Relaxed point defects in Sr24Te27As28 (Pm)

Each is one defect in a periodic cell, named by the atoms that it adds and removes. Nearby atoms may have rearranged, and its site needn't be the most stable one. Unless it was free, the lattice is the bulk crystal's, which may come from another functional.

One Sr vacancy (As56Sr47Te54), relaxed in r2SCAN+rVV10:
157
Lattice="9.3302 0 0.0392 18.6604 14.4378 0.0784 -0.4356 0 37.8445" pbc="T T T"
Te 2.315 1.762 1.714
Te 7.156 1.784 1.651
As 5.382 3.67 1.706
As 10.032 3.77 1.711
As 7.088 5.44 1.73
As 10.196 7.219 1.714
As 19.362 10.668 1.75
As 14.713 10.768 1.745
Te 16.486 12.654 1.69
As 11.857 5.427 1.815
As 14.746 7.219 1.762
As 11.857 9.01 1.815
As 16.419 8.998 1.769
Te 20.975 12.675 1.792
Te 0.508 0 3.54
Te 4.883 0 3.876
As 4.923 3.661 4.148
As 9.544 3.724 4.142
As 7.787 5.442 4.13
As 9.48 7.219 4.092
As 12.521 5.424 4.221
As 14.195 7.219 4.178
As 12.521 9.014 4.221
As 17.117 8.996 4.17
As 18.875 10.714 4.181
As 14.253 10.777 4.187
As 7.994 1.842 4.289
As 17.324 12.596 4.328
As 3.207 1.933 4.551
As 21.867 12.504 4.629
Sr 6.084 0 7.245
Te 8.357 2.463 7.213
Sr 10.737 4.841 7.248
Te 3.788 2.484 7.261
Sr 15.431 4.902 7.273
Sr 15.431 9.536 7.273
Sr 20.067 9.597 7.288
Te 17.687 11.975 7.252
Te 22.448 11.954 7.339
Te 13.043 7.219 7.428
Te 17.757 7.219 7.435
Te 1.342 0 10.617
Te 6.009 0 10.56
Sr 3.638 2.358 10.622
Sr 8.381 2.369 10.592
Te 10.686 4.804 10.594
Te 15.344 4.779 10.619
Te 20.017 9.634 10.633
Te 15.344 9.659 10.619
Sr 17.711 12.069 10.631
Sr 13.03 7.219 10.691
Sr 17.672 7.219 10.707
Sr 22.298 12.079 10.701
Sr 1.326 0 13.908
Sr 6.002 0 13.928
Te 3.671 2.408 13.941
Te 8.323 2.411 13.944
Sr 10.662 4.803 13.953
Sr 15.33 4.805 13.969
Te 12.994 7.219 13.992
Te 17.663 7.219 14.009
Sr 15.33 9.632 13.969
Sr 19.993 9.634 13.992
Te 17.654 12.026 13.984
Te 22.331 12.03 14.02
Te 1.315 0 17.261
Te 5.982 0 17.272
Sr 3.649 2.405 17.272
Sr 8.314 2.406 17.283
Te 10.646 4.812 17.296
Te 15.312 4.813 17.317
Sr 12.98 7.219 17.319
Sr 17.644 7.219 17.338
Te 15.312 9.625 17.317
Te 19.977 9.626 17.335
Sr 17.644 12.032 17.323
Sr 22.309 12.033 17.351
Sr 1.3 0 20.591
Sr 5.966 0 20.61
Te 3.633 2.406 20.613
Te 8.297 2.407 20.629
Sr 10.63 4.811 20.633
Sr 15.296 4.812 20.652
Te 12.962 7.219 20.656
Te 17.629 7.219 20.676
Sr 15.296 9.626 20.652
Sr 19.96 9.626 20.672
Te 17.628 12.031 20.668
Te 22.294 12.032 20.692
Te 1.284 0 23.927
Te 5.95 0 23.949
Sr 3.617 2.406 23.953
Sr 8.282 2.407 23.97
Te 5.949 4.813 23.95
Te 10.614 4.812 23.971
Sr 12.946 7.219 23.995
Sr 17.612 7.219 24.016
Te 15.279 9.625 23.99
Te 19.944 9.626 24.01
Sr 17.612 12.031 24.009
Sr 22.278 12.031 24.032
Sr 1.267 0 27.249
Sr 5.934 0 27.273
Te 3.602 2.405 27.306
Te 8.265 2.407 27.322
Sr 5.932 4.814 27.276
Sr 10.598 4.813 27.297
Te 12.927 7.219 27.348
Sr 15.262 9.624 27.315
Sr 19.928 9.625 27.337
Te 17.594 7.219 27.37
Te 17.595 12.031 27.362
Te 22.263 12.032 27.385
Te 1.235 0 30.548
Te 5.908 0 30.593
Te 5.914 4.814 30.585
Te 10.583 4.813 30.61
Te 15.244 9.624 30.624
Te 19.913 9.625 30.649
Sr 3.576 2.408 30.655
Sr 8.247 2.412 30.67
Sr 12.908 7.219 30.7
Sr 17.572 7.219 30.722
Sr 17.577 12.025 30.709
Sr 22.237 12.03 30.734
As 2.053 0 33.896
As 6.71 0 33.926
As 5.033 1.808 33.879
As 9.7 1.804 33.899
As 6.718 3.615 33.902
As 11.377 3.615 33.942
As 11.373 7.219 33.917
As 16.029 7.219 33.927
As 16.048 10.823 33.941
As 19.03 12.634 33.938
As 9.689 5.417 33.951
As 14.352 5.411 33.968
As 14.352 9.027 33.968
As 19.019 9.021 33.991
As 20.707 10.823 33.982
As 23.693 12.63 33.957
As 2.656 0 36.317
As 7.332 0 36.348
As 4.354 1.795 36.27
As 9.023 1.799 36.292
As 7.345 3.611 36.312
As 12.044 7.219 36.312
As 16.697 7.219 36.322
As 18.353 12.639 36.332
As 23.015 12.643 36.348
As 12.015 3.611 36.352
As 9.044 5.409 36.356
As 13.719 5.406 36.381
As 13.719 9.032 36.381
As 18.374 9.028 36.395
As 16.676 10.827 36.351
As 21.345 10.826 36.391
